Relaxed structures from a DFT study of one added water molecule (whole or as two hydroxyls) in amorphous In-Ga-Zn oxide (In:Ga:Zn = 2:1:2)

They can include metastable forms and reference structures, such as a clean host or a free molecule. Learned potentials proposed many of the starting structures, and made any amorphous part.

A periodic cell (Ga14H2In28O92Zn28), relaxed in r2SCAN:
164
Lattice="12.7584 0 0 0 12.7584 0 0 0 12.7584" pbc="T T T"
O 3.153 8.305 0.122
Zn 4.392 10.087 0.126
O 3.684 0.721 0.157
Zn 11.252 3.036 0.24
In 0.516 5.797 0.248
Zn 4.56 6.862 0.183
In 8.604 5.514 0.377
Ga 0.447 11.863 0.401
O 9.04 0.488 0.514
Zn 10.12 10.631 0.591
O 10.788 8.632 0.656
In 6.043 2.975 0.796
O 9.636 3.848 1.083
O 6.022 11.028 1.053
In 7.277 9.193 1.162
O 1.798 2.822 1.332
Zn 12.599 8.981 1.398
O 11.615 11.683 1.368
O 8.212 7.206 1.508
O 0.867 7.264 1.7
O 1.604 12.632 1.654
O 4.075 6.406 1.918
O 11.446 1.946 1.967
O 12.402 4.815 2.048
O 3.603 10.195 2.013
In 9.144 1.891 2.118
In 3.233 1.552 2.171
In 2.747 8.138 2.212
O 8.98 10.018 2.226
O 7.132 2.051 2.289
O 4.584 3.245 2.251
Zn 0.31 3.043 2.535
Ga 11.432 0.224 2.624
In 9.859 8.083 2.599
Ga 2.199 11.241 2.648
Zn 10.556 4.431 2.731
O 1.004 9.884 2.751
Ga 4.683 4.986 2.877
O 6.23 8.769 3.053
In 5.313 10.881 3.053
O 4.448 0.146 3.232
O 6.523 5.193 3.17
Zn 12.509 6.593 3.221
Zn 7.116 6.981 3.232
O 11.684 8.517 3.41
O 9.761 0.298 3.497
Zn 8.731 11.353 3.511
Zn 6.156 1.091 3.629
O 10.517 6.125 3.562
O 9.375 3.242 3.863
O 6.947 11.99 3.936
O 12.538 12.454 4.005
O 3.132 8.082 4.237
O 3.005 2.033 4.344
Zn 7.517 3.968 4.311
In 12.279 10.306 4.261
O 8.598 7.728 4.366
O 2.469 11.515 4.45
O 12.579 2.708 4.5
O 3.82 4.984 4.491
O 0.677 6.24 4.893
Ga 3.214 0.333 5.039
O 6.286 2.491 5.046
Zn 2.675 6.401 5.011
O 10.265 10.734 4.968
Zn 6.095 8.619 5.076
O 4.925 10.227 5.074
Ga 0.18 1.016 5.22
Ga 9.733 6.377 5.253
Zn 0.358 4.393 5.407
In 2.913 9.723 5.434
In 4.282 3.277 5.519
Zn 9.856 12.548 5.549
Zn 9.302 9.158 5.617
In 10.374 2.961 5.662
O 8.31 5.263 5.667
O 0.747 9.53 5.799
O 7.49 9.73 6.016
In 6.36 11.549 5.967
O 11.255 4.778 6.135
Zn 12.689 7.596 6.078
O 4.66 0.134 6.213
O 1.641 0.618 6.22
O 10.646 7.744 6.213
O 11.313 0.969 6.287
O 8.123 0.023 6.432
Zn 7.315 1.956 6.6
O 1.829 3.853 6.588
O 5.681 7.612 6.85
O 2.497 6.766 6.923
O 5.595 4.366 6.994
O 8.938 2.791 7.111
In 7.046 5.892 7.195
Zn 1.785 2.09 7.493
O 3.82 2.388 7.603
O 3.086 9.735 7.6
Ga 2.023 5.213 7.8
Ga 4.703 0.762 7.938
O 8.383 7.487 7.879
In 0.856 9.957 7.851
Zn 11.536 4.967 8.012
O 12.707 8.061 8.011
In 7.053 9.118 8.008
Ga 11.699 0.435 8.113
In 3.872 7.709 8.119
O 6.022 11.149 8.097
Zn 10.722 8.07 8.245
O 6.478 1.217 8.32
O 12.169 11.439 8.34
Ga 4.719 3.804 8.482
In 8.104 12.317 8.493
O 0.305 1.571 8.613
O 8.693 10.346 8.611
Zn 9.498 2.654 8.912
O 3.513 5.103 8.922
O 0.549 5.238 8.854
O 10.049 0.597 8.96
O 10.505 6.279 9.087
In 4.223 10.703 9.23
O 3.725 0 9.279
O 11.125 3.589 9.344
O 7.439 5.402 9.277
O 5.286 8.797 9.39
Ga 8.734 6.675 9.624
Zn 0.572 7.054 9.562
O 1.281 10.112 9.836
O 2.568 7.55 9.853
O 5.477 3.295 10.036
O 10.86 8.996 10.094
In 6.8 1.727 10.399
In 0.016 2.672 10.386
O 7.828 8.141 10.457
In 12.245 10.895 10.478
O 8.672 2.5 10.634
In 9.071 9.993 10.582
O 7.781 12.52 10.587
Zn 10.876 5.021 10.66
Zn 3.184 5.893 10.691
Zn 6.392 4.881 10.783
Ga 6.052 7.983 10.882
O 1.998 2.316 10.997
In 2.675 0.196 11.141
O 5.12 6.382 11.117
In 9.789 0.711 11.241
O 3.597 10.814 11.254
H 4.587 3.261 11.358
In 1.891 8.943 11.42
O 10.497 11.438 11.399
O 9.625 6.265 11.499
O 0.192 7.314 11.473
O 0.691 12.487 11.451
O 11.51 1.691 11.694
Zn 11.049 7.83 11.673
O 12.23 4.341 11.878
O 2.287 5.146 12.181
O 6.142 1.235 12.313
O 4.344 3.434 12.299
O 8.273 10.349 12.436
Ga 2.507 3.331 12.46
H 4.63 0.875 12.648
O 6.899 4.59 12.598
O 5.783 8.543 12.596
O 0.489 10.067 12.591
In 7.283 12.269 12.737

A periodic cell (Ga14H2In28O92Zn28), relaxed in HSE06:
164
Lattice="12.7584 0 0 0 12.7584 0 0 0 12.7584" pbc="T T T"
O 3.689 0.73 0.142
O 3.144 8.322 0.132
Zn 4.385 10.099 0.125
Zn 11.243 3.031 0.238
Zn 4.565 6.897 0.197
In 0.525 5.788 0.252
In 8.605 5.512 0.371
Ga 0.453 11.851 0.399
O 9.025 0.505 0.506
Zn 10.127 10.621 0.583
O 10.794 8.632 0.661
In 6.045 2.968 0.779
O 9.631 3.858 1.092
O 6.03 11.038 1.053
In 7.276 9.207 1.155
O 1.819 2.806 1.338
O 11.613 11.7 1.348
Zn 12.609 8.972 1.402
O 8.221 7.211 1.485
O 1.615 12.617 1.64
O 0.878 7.258 1.702
O 4.084 6.422 1.932
O 11.433 1.951 1.969
O 12.408 4.817 2.049
O 3.604 10.193 2.024
In 9.137 1.901 2.117
In 3.258 1.559 2.17
O 4.59 3.262 2.217
In 2.748 8.137 2.22
O 8.974 10.014 2.216
O 7.131 2.049 2.272
Zn 0.318 3.042 2.526
Ga 11.42 0.226 2.612
In 9.861 8.091 2.586
Ga 2.2 11.241 2.648
Zn 10.562 4.431 2.736
O 0.994 9.9 2.758
Ga 4.683 4.988 2.877
O 6.232 8.781 3.042
In 5.312 10.891 3.046
O 4.458 0.151 3.208
O 6.514 5.204 3.188
Zn 12.513 6.588 3.227
Zn 7.112 6.991 3.19
O 11.676 8.52 3.413
O 9.752 0.301 3.481
Zn 8.723 11.359 3.492
Zn 6.163 1.1 3.628
O 10.504 6.131 3.56
O 9.376 3.243 3.873
O 6.939 11.986 3.943
O 12.518 12.452 3.995
O 3.097 8.098 4.245
O 3.065 2.039 4.348
Zn 7.52 3.989 4.331
O 8.589 7.747 4.34
In 12.275 10.307 4.255
O 2.484 11.528 4.444
O 12.6 2.702 4.485
O 3.818 4.977 4.487
O 0.679 6.243 4.905
Ga 3.222 0.344 5.043
Zn 2.682 6.405 5.028
O 10.266 10.739 4.953
O 6.297 2.498 5.058
Zn 6.096 8.639 5.073
O 4.918 10.233 5.064
Ga 0.171 1.013 5.203
Ga 9.695 6.409 5.228
Zn 0.368 4.385 5.422
In 2.906 9.743 5.429
In 4.307 3.291 5.527
Zn 9.857 12.549 5.541
Zn 9.297 9.171 5.602
In 10.375 2.963 5.663
O 8.299 5.293 5.689
O 0.744 9.558 5.8
O 7.485 9.734 6.023
In 6.355 11.544 5.966
Zn 12.664 7.61 6.061
O 4.662 0.121 6.214
O 1.638 0.634 6.194
O 11.282 4.734 6.153
O 10.62 7.741 6.208
O 11.315 0.969 6.281
O 8.121 0 6.442
Zn 7.328 1.931 6.607
O 1.829 3.856 6.609
O 2.549 6.741 6.948
O 5.679 7.625 6.865
O 5.576 4.394 7.011
O 8.951 2.774 7.103
In 7.034 5.907 7.217
Zn 1.787 2.087 7.484
O 3.84 2.376 7.588
O 3.075 9.751 7.601
Ga 2.032 5.205 7.822
In 0.846 9.957 7.85
Ga 4.71 0.751 7.936
O 8.362 7.498 7.905
Zn 11.54 4.961 8.024
O 12.694 8.074 7.991
In 7.043 9.125 8.003
Ga 11.706 0.435 8.108
In 3.869 7.749 8.122
O 6.006 11.143 8.087
Zn 10.715 8.05 8.249
O 6.48 1.198 8.328
O 12.192 11.448 8.349
Ga 4.715 3.787 8.488
In 8.107 12.313 8.499
O 0.304 1.571 8.615
O 8.657 10.348 8.637
O 0.545 5.276 8.844
Zn 9.524 2.639 8.907
O 10.055 0.581 8.951
O 3.476 5.023 8.972
O 10.484 6.269 9.09
In 4.234 10.713 9.232
O 7.423 5.419 9.286
O 3.725 12.757 9.278
O 11.142 3.58 9.358
O 5.292 8.806 9.395
Ga 8.725 6.675 9.639
Zn 0.585 7.082 9.55
O 1.23 10.044 9.842
O 2.585 7.547 9.857
O 5.496 3.28 10.028
O 10.841 8.989 10.1
In 6.809 1.72 10.398
In 0.007 2.642 10.399
O 7.832 8.129 10.492
In 12.24 10.894 10.476
O 8.676 2.472 10.617
In 9.065 9.98 10.589
O 7.779 12.521 10.585
Zn 10.896 5.021 10.662
Zn 3.189 5.885 10.701
Zn 6.373 4.878 10.79
Ga 6.053 7.988 10.884
O 1.976 2.3 11.017
In 2.677 0.196 11.141
O 5.122 6.392 11.135
In 9.783 0.699 11.24
O 3.594 10.82 11.238
H 4.59 3.24 11.341
In 1.879 8.929 11.431
O 10.494 11.432 11.381
O 0.706 12.46 11.444
O 9.634 6.25 11.509
O 0.197 7.301 11.479
O 11.494 1.68 11.691
Zn 11.053 7.825 11.675
O 12.237 4.331 11.89
O 2.29 5.136 12.2
O 6.145 1.231 12.303
O 4.347 3.42 12.275
O 8.272 10.36 12.432
Ga 2.513 3.322 12.461
H 4.631 0.877 12.635
O 6.916 4.572 12.596
O 5.784 8.563 12.592
O 0.494 10.06 12.597
In 7.285 12.275 12.732

A periodic cell (Ga14H2In28O92Zn28), relaxed in r2SCAN:
164
Lattice="12.7584 0 0 0 12.7584 0 0 0 12.7584" pbc="T T T"
In 7.381 12.229 0.018
O 3.931 2.157 0.224
Zn 11.26 3.11 0.233
Zn 4.638 6.783 0.236
O 3.206 8.215 0.156
Zn 4.532 9.917 0.185
In 0.644 5.801 0.263
Ga 0.599 11.911 0.314
In 8.441 5.497 0.426
O 9.158 0.444 0.562
Zn 10.211 10.671 0.594
O 10.896 8.665 0.691
In 5.912 2.861 0.847
O 9.597 3.887 1.067
O 6.09 10.985 1.073
In 7.371 9.174 1.214
Zn 12.724 9.013 1.337
O 11.756 11.742 1.299
O 1.652 2.852 1.438
O 1.899 12.633 1.429
O 8.306 7.218 1.572
O 0.937 7.28 1.723
O 11.411 1.991 1.934
O 12.37 4.887 2.018
O 4.164 6.459 2.007
O 3.681 10.16 2.031
In 9.142 1.923 2.111
In 2.815 8.13 2.248
In 3.26 1.789 2.277
O 9.085 10.046 2.251
O 7.151 2.132 2.361
O 4.66 3.41 2.428
Ga 11.429 0.254 2.553
Zn 0.188 3.117 2.609
In 9.973 8.11 2.634
Ga 2.291 11.281 2.571
Zn 10.5 4.528 2.693
O 1.037 9.972 2.701
Ga 4.812 5.119 3.031
O 6.305 8.81 3.107
In 5.367 10.911 3.062
O 4.462 0.231 3.179
O 6.646 5.292 3.246
Zn 12.555 6.616 3.22
Zn 7.243 7.06 3.337
O 9.801 0.328 3.507
O 11.772 8.532 3.509
Zn 8.783 11.38 3.525
O 10.573 6.154 3.625
Zn 6.197 1.113 3.668
O 9.417 3.28 3.859
O 6.989 12.015 3.946
O 12.586 12.527 3.923
In 12.334 10.377 4.235
Zn 7.577 3.977 4.315
O 3.136 8.086 4.285
O 3.048 2.116 4.431
O 8.716 7.789 4.412
O 2.509 11.551 4.387
O 12.507 2.757 4.56
O 3.969 5.085 4.667
O 0.693 6.269 4.91
Ga 3.252 0.363 4.99
O 10.315 10.79 4.999
O 6.352 2.521 5.075
Zn 2.677 6.409 5.081
Zn 6.059 8.614 5.116
O 4.941 10.26 5.076
Ga 0.155 1.037 5.206
Ga 9.782 6.405 5.321
Zn 0.313 4.458 5.444
In 2.924 9.767 5.415
In 4.4 3.301 5.578
Zn 9.876 12.596 5.581
In 10.375 3.018 5.675
O 8.347 5.283 5.701
Zn 9.345 9.218 5.654
O 0.765 9.585 5.803
O 7.496 9.719 6.044
In 6.404 11.545 5.977
O 4.752 0.209 6.097
Zn 12.688 7.665 6.061
O 1.636 0.612 6.164
O 11.218 4.866 6.172
O 10.673 7.794 6.298
O 11.365 0.981 6.358
O 8.135 0.041 6.474
Zn 7.288 1.973 6.676
O 1.709 3.849 6.652
O 5.68 7.546 6.813
O 2.438 6.708 6.991
O 8.943 2.785 7.111
O 5.668 4.247 7.144
In 7.052 5.845 7.23
Zn 1.797 2.076 7.402
O 3.115 9.627 7.556
O 3.801 2.355 7.654
Ga 4.665 0.679 7.869
Ga 1.989 5.166 7.883
O 8.363 7.441 7.888
In 0.922 9.944 7.864
Zn 11.478 5.104 8.039
In 7.076 9.094 8.03
In 3.893 7.623 8.103
O 12.757 8.056 8.054
O 6.005 11.162 8.105
Ga 11.744 0.397 8.171
Zn 10.771 8.131 8.3
O 6.396 1.19 8.376
O 12.208 11.405 8.37
In 8.117 12.321 8.524
Ga 4.714 3.713 8.614
O 8.726 10.343 8.593
O 3.342 12.515 8.744
O 0.475 1.442 8.772
Zn 9.434 2.64 8.927
O 3.512 5.06 8.946
O 10.091 0.61 8.978
O 0.518 5.167 8.974
O 10.505 6.371 9.182
In 4.204 10.625 9.181
O 11.009 3.685 9.296
O 7.435 5.392 9.347
O 5.314 8.712 9.335
Zn 0.6 7.05 9.621
Ga 8.697 6.707 9.659
O 1.4 10.197 9.829
O 2.591 7.499 9.876
In 2.055 0.539 10.228
O 5.365 3.252 10.231
O 10.886 9.01 10.158
In 12.711 2.995 10.291
O 7.81 8.215 10.416
In 6.706 1.665 10.476
In 12.258 10.786 10.508
O 8.604 2.451 10.621
In 9.073 10.044 10.588
O 7.815 12.458 10.602
Zn 10.757 5.07 10.723
Zn 3.214 5.844 10.726
Zn 6.366 4.818 10.823
O 1.89 2.544 10.903
Ga 6.045 7.976 10.886
O 5.126 6.365 11.134
O 3.836 10.468 11.223
O 3.898 0.352 11.324
In 9.837 0.739 11.257
O 0.554 12.513 11.344
In 2.084 8.998 11.391
O 10.516 11.454 11.397
O 0.236 7.316 11.521
O 11.499 1.871 11.585
O 9.499 6.284 11.559
H 3.958 12.147 11.558
Zn 11.074 7.801 11.724
O 12.206 4.475 11.88
H 3.993 1.04 12.123
O 2.494 5.027 12.304
O 6.356 1.213 12.433
Ga 2.472 3.189 12.54
O 0.614 10.099 12.528
O 8.349 10.316 12.48
O 6.678 4.587 12.713
O 5.906 8.421 12.657

A periodic cell (Ga14H2In28O92Zn28), relaxed in HSE06:
164
Lattice="12.7584 0 0 0 12.7584 0 0 0 12.7584" pbc="T T T"
In 7.371 12.251 0.01
O 3.936 2.159 0.239
Zn 11.237 3.099 0.236
O 3.194 8.241 0.169
Zn 4.525 9.939 0.191
In 0.636 5.79 0.264
Zn 4.638 6.831 0.252
Ga 0.587 11.895 0.3
In 8.456 5.499 0.411
O 9.141 0.462 0.547
Zn 10.206 10.666 0.587
O 10.891 8.666 0.697
In 5.926 2.847 0.819
O 9.586 3.891 1.076
O 6.094 11.008 1.078
In 7.366 9.195 1.206
Zn 12.729 9.001 1.331
O 11.743 11.751 1.284
O 1.878 12.607 1.41
O 1.675 2.837 1.47
O 8.307 7.224 1.544
O 0.942 7.269 1.72
O 11.398 1.992 1.944
O 12.372 4.882 2.021
O 4.171 6.483 2.02
O 3.679 10.167 2.043
In 9.135 1.924 2.115
O 9.073 10.04 2.243
In 3.304 1.831 2.299
O 7.141 2.054 2.305
In 2.806 8.136 2.255
O 4.699 3.434 2.4
Ga 11.422 0.25 2.545
Zn 0.188 3.109 2.606
In 9.968 8.117 2.625
Ga 2.28 11.283 2.566
Zn 10.5 4.525 2.696
O 1.028 9.974 2.703
Ga 4.815 5.132 3.029
O 6.308 8.825 3.099
In 5.362 10.923 3.059
O 4.46 0.243 3.181
Zn 12.555 6.612 3.223
O 6.636 5.311 3.293
Zn 7.245 7.076 3.297
O 9.795 0.327 3.496
O 11.761 8.531 3.505
Zn 8.774 11.383 3.512
O 10.56 6.158 3.617
Zn 6.205 1.117 3.674
O 9.405 3.281 3.864
O 12.566 12.516 3.92
O 6.978 12.007 3.958
In 12.33 10.368 4.226
O 3.104 8.107 4.288
O 3.106 2.133 4.443
Zn 7.589 4.019 4.369
O 8.714 7.795 4.392
O 2.518 11.565 4.378
O 12.505 2.747 4.564
O 3.946 5.072 4.646
O 0.694 6.274 4.919
Ga 3.273 0.372 4.978
O 10.315 10.783 4.98
O 6.371 2.531 5.086
Zn 2.684 6.422 5.093
Zn 6.059 8.638 5.114
O 4.933 10.27 5.067
Ga 0.154 1.023 5.197
Ga 9.771 6.418 5.307
In 2.918 9.789 5.407
Zn 0.318 4.459 5.457
In 4.432 3.326 5.582
Zn 9.338 9.219 5.64
Zn 9.892 12.584 5.579
In 10.401 3.014 5.653
O 8.345 5.315 5.741
O 0.764 9.607 5.8
Zn 12.669 7.681 6.045
O 7.492 9.723 6.05
In 6.4 11.538 5.979
O 4.758 0.194 6.101
O 1.648 0.632 6.136
O 11.223 4.847 6.169
O 10.656 7.791 6.293
O 11.381 0.962 6.356
O 8.144 0.006 6.482
Zn 7.327 1.928 6.661
O 1.691 3.857 6.68
O 5.675 7.572 6.828
O 2.494 6.69 7.012
O 8.982 2.748 7.079
O 5.635 4.31 7.143
In 7.04 5.881 7.251
Zn 1.811 2.077 7.391
O 3.827 2.358 7.629
O 3.108 9.654 7.556
Ga 4.676 0.686 7.861
Ga 1.993 5.168 7.903
O 8.344 7.466 7.916
In 0.914 9.941 7.857
Zn 11.492 5.096 8.036
O 12.75 8.066 8.036
In 7.064 9.108 8.026
In 3.889 7.672 8.109
O 5.997 11.152 8.097
Ga 11.765 0.389 8.167
Zn 10.768 8.111 8.302
O 6.41 1.176 8.364
O 12.225 11.401 8.369
In 8.135 12.312 8.527
Ga 4.713 3.717 8.606
O 8.697 10.339 8.623
O 0.491 1.433 8.777
O 3.37 12.539 8.777
Zn 9.485 2.617 8.901
O 10.111 0.591 8.969
O 3.469 4.991 8.999
O 0.511 5.216 8.962
O 10.48 6.353 9.168
In 4.218 10.644 9.18
O 11.049 3.669 9.294
O 5.321 8.725 9.344
O 7.414 5.418 9.351
Zn 0.611 7.077 9.618
Ga 8.69 6.709 9.671
O 1.355 10.133 9.827
O 2.607 7.503 9.886
In 2.051 0.542 10.241
O 5.403 3.246 10.198
O 10.87 9.002 10.161
In 12.695 2.948 10.325
In 6.744 1.678 10.447
O 7.816 8.199 10.462
In 12.246 10.771 10.497
O 8.634 2.434 10.588
In 9.066 10.027 10.599
O 7.826 12.469 10.589
Zn 10.792 5.076 10.705
Zn 3.213 5.839 10.741
Zn 6.35 4.825 10.827
O 1.863 2.522 10.94
Ga 6.046 7.981 10.892
O 5.125 6.377 11.158
O 3.824 10.47 11.21
In 9.832 0.72 11.25
O 0.556 12.479 11.322
O 3.845 0.319 11.374
In 2.091 9.006 11.394
O 10.51 11.44 11.381
O 0.221 7.288 11.527
O 11.484 1.844 11.601
O 9.517 6.267 11.558
H 3.913 12.112 11.578
Zn 11.072 7.799 11.73
O 12.204 4.451 11.89
H 3.972 0.997 12.152
O 2.473 5.013 12.317
O 6.344 1.215 12.381
O 0.608 10.086 12.52
O 8.334 10.339 12.476
Ga 2.47 3.178 12.563
O 6.715 4.566 12.706
O 5.9 8.454 12.654
